Relaxed surfaces of GaSi7Ni4 (P-43m)

Miller indices refer to the conventional cell with roughly a = 5.4 Å. A slab's termination, or an adsorbate's site, needn't be the most stable one. Unless it was free, the lattice is the bulk crystal's, which may come from another functional.

A (111) slab (4 Ga, 16 Ni and 28 Si atoms), relaxed in r2SCAN with the first 24 atoms held:
48
Lattice="7.6444 0 0 3.8222 6.6202 0 0 0 24.9028" pbc="T T F"
Si 1.911 1.103 10.111
Si 5.733 1.103 10.111
Si 3.822 4.413 10.111
Si 7.644 4.413 10.111
Ni 3.822 2.207 10.941
Ni 7.644 2.253 10.874
Ni 5.774 5.493 10.874
Ni 9.515 5.493 10.874
Ga 0 0 11.671
Si 3.822 0 11.671
Si 1.911 3.31 11.671
Si 5.733 3.31 11.671
Si 3.822 2.207 13.232
Si 7.644 2.207 13.232
Si 5.733 5.517 13.232
Si 9.555 5.517 13.232
Ni 3.822 0.047 13.995
Ni 1.952 3.287 13.995
Ni 5.693 3.287 13.995
Ni 0 0 14.061
Si 1.911 1.103 14.792
Si 5.733 1.103 14.792
Si 3.822 4.413 14.792
Ga 7.644 4.413 14.792
Si 0 0 7.099
Si 5.739 3.314 7.131
Si 9.549 3.314 7.131
Si 7.644 6.613 7.131
Ni 1.871 1.08 7.78
Ni 5.773 1.08 7.78
Ni 7.644 4.413 7.795
Ni 3.822 4.46 7.78
Ga 3.822 2.207 8.543
Si 7.644 2.209 8.524
Si 5.735 5.516 8.524
Si 9.554 5.516 8.524
Si 0 0 16.375
Si 5.735 3.311 16.382
Si 9.554 3.311 16.382
Si 7.644 6.619 16.382
Ni 1.877 1.084 17.081
Ni 5.767 1.084 17.081
Ni 3.822 4.452 17.081
Ni 7.644 4.413 17.188
Si 7.644 2.205 17.787
Si 5.732 5.517 17.787
Si 9.557 5.517 17.787
Ga 3.822 2.207 17.92

A (110) slab (3 Ga, 12 Ni and 21 Si atoms), relaxed in r2SCAN with the first 12 atoms held:
36
Lattice="5.4054 0 0 0 7.6444 0 0 0 23.576" pbc="T T F"
Si 0 0 10.812
Si 2.703 0 10.812
Ni 4.025 1.871 10.812
Ga 0 3.822 10.812
Si 2.703 3.822 10.812
Ni 4.025 5.774 10.812
Ni 1.38 0 12.683
Si 0 1.911 12.723
Si 2.703 1.911 12.723
Si 0 5.733 12.723
Si 2.703 5.733 12.723
Ni 1.38 3.822 12.764
Ga 0.135 0 6.813
Si 2.686 0 6.979
Ni 4.026 1.968 7.046
Si 0.099 3.822 6.986
Si 2.587 3.822 6.95
Ni 4.026 5.676 7.046
Si 0.016 1.917 8.851
Si 2.694 1.9 8.862
Ni 1.405 3.822 8.95
Si 0.016 5.728 8.851
Si 2.694 5.745 8.862
Ni 1.363 0 8.992
Ni 4.029 1.957 14.551
Ni 4.029 5.687 14.551
Ga 0.002 0 14.696
Si 2.714 0 14.694
Si 0.002 3.822 14.684
Si 2.695 3.822 14.697
Ni 1.352 3.822 16.516
Ni 1.42 0 16.57
Si 2.809 1.921 16.57
Si 5.332 1.923 16.567
Si 2.809 5.724 16.57
Si 5.332 5.722 16.567

A (221) slab (6 Ga, 24 Ni and 42 Si atoms), relaxed in r2SCAN with the first 28 atoms held:
72
Lattice="7.6444 0 0 3.8222 11.4666 0 0 0 24.7908" pbc="T T F"
Si 3.822 1.274 10.594
Si 7.644 1.274 10.594
Si 5.733 7.007 10.594
Si 9.555 7.007 10.594
Ni 1.871 2.521 11.034
Ni 5.774 2.521 11.034
Ga 3.822 3.822 11.494
Si 7.644 3.822 11.494
Si 5.733 9.555 11.494
Si 9.555 9.555 11.494
Ni 3.822 10.87 11.916
Ni 7.644 10.843 11.993
Si 1.911 0.637 12.395
Si 5.733 0.637 12.395
Si 3.822 6.37 12.395
Si 7.644 6.37 12.395
Ni 5.774 7.617 12.836
Ni 9.515 7.617 12.836
Si 1.911 3.185 13.296
Si 5.733 3.185 13.296
Ga 3.822 8.918 13.296
Si 7.644 8.918 13.296
Ni 7.644 4.5 13.718
Ni 3.822 4.473 13.794
Si 0 0 14.197
Si 3.822 0 14.197
Si 1.911 5.733 14.197
Si 5.733 5.733 14.197
Si 3.822 2.633 7.151
Si 7.644 2.684 7.21
Ni 1.944 3.86 7.548
Ni 5.701 3.86 7.548
Ga 7.644 5.318 7.79
Si 3.822 5.2 7.924
Si 5.721 10.868 8.021
Si 9.568 10.868 8.021
Ni 3.822 0.698 8.365
Ni 7.644 0.672 8.377
Si 3.822 7.57 8.73
Si 1.908 1.929 8.767
Si 5.736 1.929 8.767
Si 7.644 7.614 8.805
Ni 5.673 8.861 9.237
Ni 9.616 8.861 9.237
Si 1.912 4.499 9.7
Si 5.732 4.499 9.7
Si 3.822 10.182 9.66
Ga 7.644 10.152 9.664
Ni 3.822 5.769 10.211
Ni 7.644 5.733 10.254
Ni 1.954 1.265 14.548
Ni 5.691 1.265 14.548
Si 3.822 2.513 15.089
Ga 7.644 2.52 15.096
Si 5.731 8.306 15.147
Si 9.558 8.306 15.147
Ni 7.644 9.626 15.522
Ni 3.822 9.628 15.621
Si 7.644 5.065 16.042
Si 5.739 10.901 16.03
Si 9.549 10.901 16.03
Si 3.822 5.043 16.051
Ni 5.693 6.305 16.392
Ni 9.596 6.305 16.392
Si 3.822 7.619 16.781
Si 1.918 1.798 16.873
Si 5.726 1.798 16.873
Ga 7.644 7.643 16.895
Ni 3.822 3.084 17.255
Ni 7.644 3.123 17.338
Si 1.914 4.347 17.63
Si 5.73 4.347 17.63

A (211) slab (5 Ga, 20 Ni and 35 Si atoms), relaxed in r2SCAN with the first 24 atoms held:
60
Lattice="7.6444 0 0 0 9.3624 0 0 0 23.9103" pbc="T T F"
Si 1.911 0 10.3
Si 5.733 0 10.3
Ni 1.952 2.324 10.277
Ni 5.693 2.324 10.277
Si 1.911 4.681 10.3
Si 5.733 4.681 10.3
Ga 0 3.121 11.403
Si 3.822 3.121 11.403
Ni 0 5.511 11.403
Si 0 7.802 11.403
Si 3.822 7.802 11.403
Ni 3.822 5.445 11.45
Si 1.911 1.56 12.507
Si 5.733 1.56 12.507
Si 1.911 6.242 12.507
Si 5.733 6.242 12.507
Ni 1.871 8.566 12.483
Ni 5.774 8.566 12.483
Si 0 0 13.61
Ga 3.822 0 13.61
Ni 3.822 2.39 13.61
Si 0 4.681 13.61
Si 3.822 4.681 13.61
Ni 0 2.324 13.657
Ga 0 0.076 6.82
Ni 3.822 2.316 7.122
Ni 0 2.421 7.117
Si 3.822 4.624 7.14
Si 0 4.668 7.126
Si 3.822 9.35 7.084
Si 1.952 7.865 8.019
Si 5.693 7.865 8.019
Si 1.917 3.148 8.053
Si 5.728 3.148 8.053
Ni 1.878 5.493 8.127
Ni 5.766 5.493 8.127
Si 0 1.56 9.197
Si 3.822 1.552 9.192
Si 0 6.283 9.181
Ga 3.822 6.293 9.19
Ni 0 8.598 9.218
Ni 3.822 8.655 9.313
Ni 1.932 5.435 14.634
Ni 5.712 5.435 14.634
Si 1.907 3.136 14.699
Si 5.738 3.136 14.699
Si 1.893 7.751 14.728
Si 5.752 7.751 14.728
Ni 0 8.575 15.75
Si 3.822 1.501 15.844
Ni 3.822 8.457 15.835
Si 0 1.541 15.887
Si 3.822 6.129 15.938
Ga 0 6.139 16.121
Si 1.915 0.017 16.75
Si 5.73 0.017 16.75
Ni 1.938 2.322 16.771
Ni 5.707 2.322 16.771
Si 1.99 4.614 16.842
Si 5.654 4.614 16.842
